Relaxed structures: Im-3m Li(110) on P63/mmc Ti2GaN(10-10)

9 cells of Li(110) on 2 of Ti2GaN(10-10), with [1-13] along [1-210]; the film is strained by +4.7% and −1.4% in the plane and −2.7% along its normal. The learned potential PET-MAD placed the film on the substrate, for up to three pairs of terminations. DFT then relaxed up to 6 Å on each side of the interface, with the rest of the substrate held and the rest of the film rigid, and the same atoms of each slab alone.

The interface (20 Ga, 45 Li, 20 N and 40 Ti atoms), relaxed in r2SCAN+rVV10:
125
Lattice="5.9861 0 0 0 13.2433 0 0 0 38.4" pbc="T T F"
Ga 0.007 9.93 7.334
Ga 3 9.93 7.334
Ti 1.498 7.808 8.181
Ti 4.491 7.808 8.181
Ti 1.502 12.052 8.181
Ti 4.495 12.052 8.181
N 0.002 0.014 8.796
N 2.995 0.014 8.796
N 0.002 6.602 8.798
N 2.995 6.602 8.798
Ti 1.498 1.103 9.713
Ti 4.491 1.103 9.713
Ti 1.499 5.517 9.714
Ti 4.492 5.517 9.714
Ga 1.498 9.933 9.82
Ga 4.491 9.933 9.82
Ga 0.007 3.312 10.407
Ga 3 3.312 10.407
Ti 2.992 7.764 10.621
Ti 5.985 7.764 10.621
Ti 0.001 12.1 10.621
Ti 2.994 12.1 10.621
N 1.498 0.034 11.461
N 4.491 0.034 11.461
N 1.497 6.587 11.46
N 4.49 6.587 11.46
Ti 0 1.167 12.324
Ti 2.993 1.167 12.324
Ti 0 5.453 12.323
Ti 2.993 5.453 12.323
Ga 0.002 9.932 12.286
Ga 2.995 9.932 12.286
Ga 1.496 3.311 13.165
Ga 4.49 3.311 13.165
Ti 1.496 7.78 13.165
Ti 4.49 7.78 13.165
Ti 1.496 12.085 13.165
Ti 4.49 12.085 13.165
N 0 0 14.029
N 2.993 0 14.029
N 0 6.622 14.029
N 2.993 6.622 14.029
Ti 1.5 1.145 14.909
Ti 4.491 1.145 14.909
Ti 1.497 5.478 14.91
Ti 4.489 5.478 14.909
Ga 1.496 9.934 14.909
Ga 4.494 9.933 14.912
Ga 0.005 3.312 15.741
Ti 0 7.795 15.738
Ti 2.99 7.784 15.735
Ti 0.006 12.073 15.738
Ti 2.999 12.082 15.736
Ga 2.99 3.312 15.774
N 1.501 6.66 16.625
N 4.481 6.659 16.621
N 1.512 13.21 16.622
N 4.493 13.207 16.625
Ti 0.01 1.113 17.465
Ti 3.004 1.148 17.483
Ti 2.99 5.477 17.485
Ti 5.985 5.512 17.464
Ga 2.995 9.934 17.496
Ga 0.008 9.934 17.575
Ga 4.564 3.308 18.237
Ga 1.436 3.319 18.25
Ti 4.47 7.77 18.338
Ti 1.522 12.107 18.344
Ti 1.498 7.764 18.353
Ti 4.496 12.097 18.35
N 2.979 6.712 19.308
N 5.975 6.741 19.274
N 0.031 13.131 19.276
N 3.01 13.157 19.305
Ti 1.52 1.126 19.941
Ti 4.536 1.091 19.94
Ti 4.491 5.527 19.913
Ti 1.461 5.517 19.964
Li 2.962 9.932 20.164
Ga 3.036 3.324 20.489
Ga 5.906 3.29 20.771
Li 5.932 8.056 20.924
Li 0.035 11.815 20.946
Li 2.96 7.469 21.282
Li 3.024 12.403 21.287
Li 0.621 1.329 22.544
Li 3.803 1.966 22.507
Li 1.682 4.239 22.489
Li 4.695 4.974 22.538
Li 4.412 10.204 23.164
Li 1.395 9.487 23.296
Li 0.681 6.643 23.811
Li 1.871 12.242 23.964
Li 4.914 12.992 24.046
Li 3.778 7.489 24.051
Li 5.734 3.217 24.463
Li 2.426 1.802 24.633
Li 3.038 4.701 24.653
Li 0.763 1.005 26.523
Li 4.089 2.477 26.523
Li 1.428 3.948 26.523
Li 4.754 5.42 26.523
Li 2.094 6.891 26.523
Li 5.419 8.363 26.523
Li 2.759 9.834 26.523
Li 0.098 11.306 26.523
Li 3.424 12.777 26.523
Li 5.09 0.262 28.89
Li 2.429 1.733 28.89
Li 5.755 3.205 28.89
Li 3.095 4.676 28.89
Li 0.434 6.147 28.89
Li 3.76 7.619 28.89
Li 1.099 9.091 28.89
Li 4.425 10.562 28.89
Li 1.764 12.033 28.89
Li 0.763 1.003 31.208
Li 4.088 2.475 31.208
Li 1.428 3.946 31.208
Li 4.753 5.418 31.208
Li 2.093 6.889 31.208
Li 5.418 8.361 31.208
Li 2.758 9.832 31.208
Li 0.097 11.303 31.208
Li 3.423 12.775 31.208

The slab of P63/mmc Ti2GaN(10-10) alone (20 Ga, 20 N and 40 Ti atoms), relaxed in r2SCAN+rVV10:
80
Lattice="5.9861 0 0 0 13.2433 0 0 0 26.88" pbc="T T F"
Ga 0.007 9.93 6.732
Ga 3 9.93 6.732
Ti 1.498 7.808 7.579
Ti 4.491 7.808 7.579
Ti 1.502 12.052 7.579
Ti 4.495 12.052 7.579
N 0.002 0.014 8.194
N 2.995 0.014 8.194
N 0.002 6.602 8.195
N 2.995 6.602 8.195
Ti 1.498 1.103 9.111
Ti 4.491 1.103 9.111
Ti 1.499 5.517 9.112
Ti 4.492 5.517 9.112
Ga 1.498 9.933 9.217
Ga 4.491 9.933 9.217
Ga 0.007 3.312 9.805
Ga 3 3.312 9.805
Ti 2.992 7.764 10.019
Ti 5.985 7.764 10.019
Ti 0.001 12.1 10.019
Ti 2.994 12.1 10.019
N 1.498 0.034 10.859
N 4.491 0.034 10.859
N 1.497 6.587 10.857
N 4.49 6.587 10.857
Ti 0 1.167 11.722
Ti 2.993 1.167 11.722
Ti 0 5.453 11.72
Ti 2.993 5.453 11.72
Ga 0.002 9.932 11.683
Ga 2.995 9.932 11.683
Ga 1.496 3.311 12.563
Ga 4.49 3.311 12.563
Ti 1.496 7.78 12.563
Ti 4.49 7.78 12.563
Ti 1.496 12.085 12.563
Ti 4.49 12.085 12.563
N 0 0 13.427
N 2.993 0 13.427
N 0 6.622 13.427
N 2.993 6.622 13.427
Ti 1.497 1.141 14.305
Ti 4.49 1.141 14.305
Ti 1.497 5.48 14.304
Ti 4.49 5.48 14.304
Ga 1.497 9.932 14.338
Ga 4.49 9.932 14.338
Ti 0 7.778 15.146
Ti 2.993 7.778 15.146
Ti 0 12.087 15.146
Ti 2.993 12.087 15.146
Ga 0 3.311 15.167
Ga 2.993 3.311 15.167
N 1.497 6.64 16.021
N 4.49 6.64 16.021
N 1.497 13.225 16.021
N 4.49 13.225 16.021
Ti 0 1.151 16.87
Ti 2.993 1.151 16.87
Ti 0 5.471 16.87
Ti 2.993 5.471 16.87
Ga 0.001 9.932 16.939
Ga 2.994 9.932 16.939
Ga 1.496 3.311 17.683
Ga 4.49 3.311 17.683
Ti 1.497 7.731 17.75
Ti 4.49 7.731 17.75
Ti 1.497 12.134 17.75
Ti 4.49 12.134 17.75
N 0 6.684 18.686
N 2.993 6.684 18.686
N 0 13.181 18.686
N 2.993 13.181 18.686
Ti 1.497 1.155 19.328
Ti 4.49 1.155 19.328
Ti 1.497 5.466 19.328
Ti 4.49 5.467 19.328
Ga 0 3.311 20.162
Ga 2.993 3.311 20.162

The strained slab of Im-3m Li(110) alone (45 Li atoms), relaxed in r2SCAN+rVV10:
45
Lattice="5.9861 0 0 0 13.2433 0 0 0 22.4" pbc="T T F"
Li 0.804 1.014 6.518
Li 4.13 2.485 6.518
Li 1.469 3.957 6.518
Li 4.795 5.428 6.518
Li 2.134 6.9 6.518
Li 5.46 8.371 6.518
Li 2.799 9.843 6.518
Li 0.139 11.314 6.518
Li 3.465 12.786 6.518
Li 5.131 0.274 8.834
Li 2.47 1.745 8.834
Li 5.796 3.217 8.834
Li 3.135 4.688 8.834
Li 0.475 6.16 8.834
Li 3.801 7.631 8.834
Li 1.14 9.103 8.834
Li 4.466 10.574 8.834
Li 1.805 12.046 8.834
Li 0.805 1.015 11.197
Li 4.131 2.486 11.197
Li 1.47 3.958 11.197
Li 4.796 5.429 11.197
Li 2.135 6.901 11.197
Li 5.461 8.372 11.197
Li 2.801 9.844 11.197
Li 0.14 11.315 11.197
Li 3.466 12.787 11.197
Li 5.132 0.271 13.564
Li 2.472 1.743 13.564
Li 5.797 3.214 13.564
Li 3.137 4.686 13.564
Li 0.476 6.157 13.564
Li 3.802 7.629 13.564
Li 1.141 9.1 13.564
Li 4.467 10.572 13.564
Li 1.806 12.043 13.564
Li 0.805 1.013 15.882
Li 4.13 2.484 15.882
Li 1.47 3.956 15.882
Li 4.795 5.427 15.882
Li 2.135 6.899 15.882
Li 5.46 8.37 15.882
Li 2.8 9.842 15.882
Li 0.139 11.313 15.882
Li 3.465 12.784 15.882
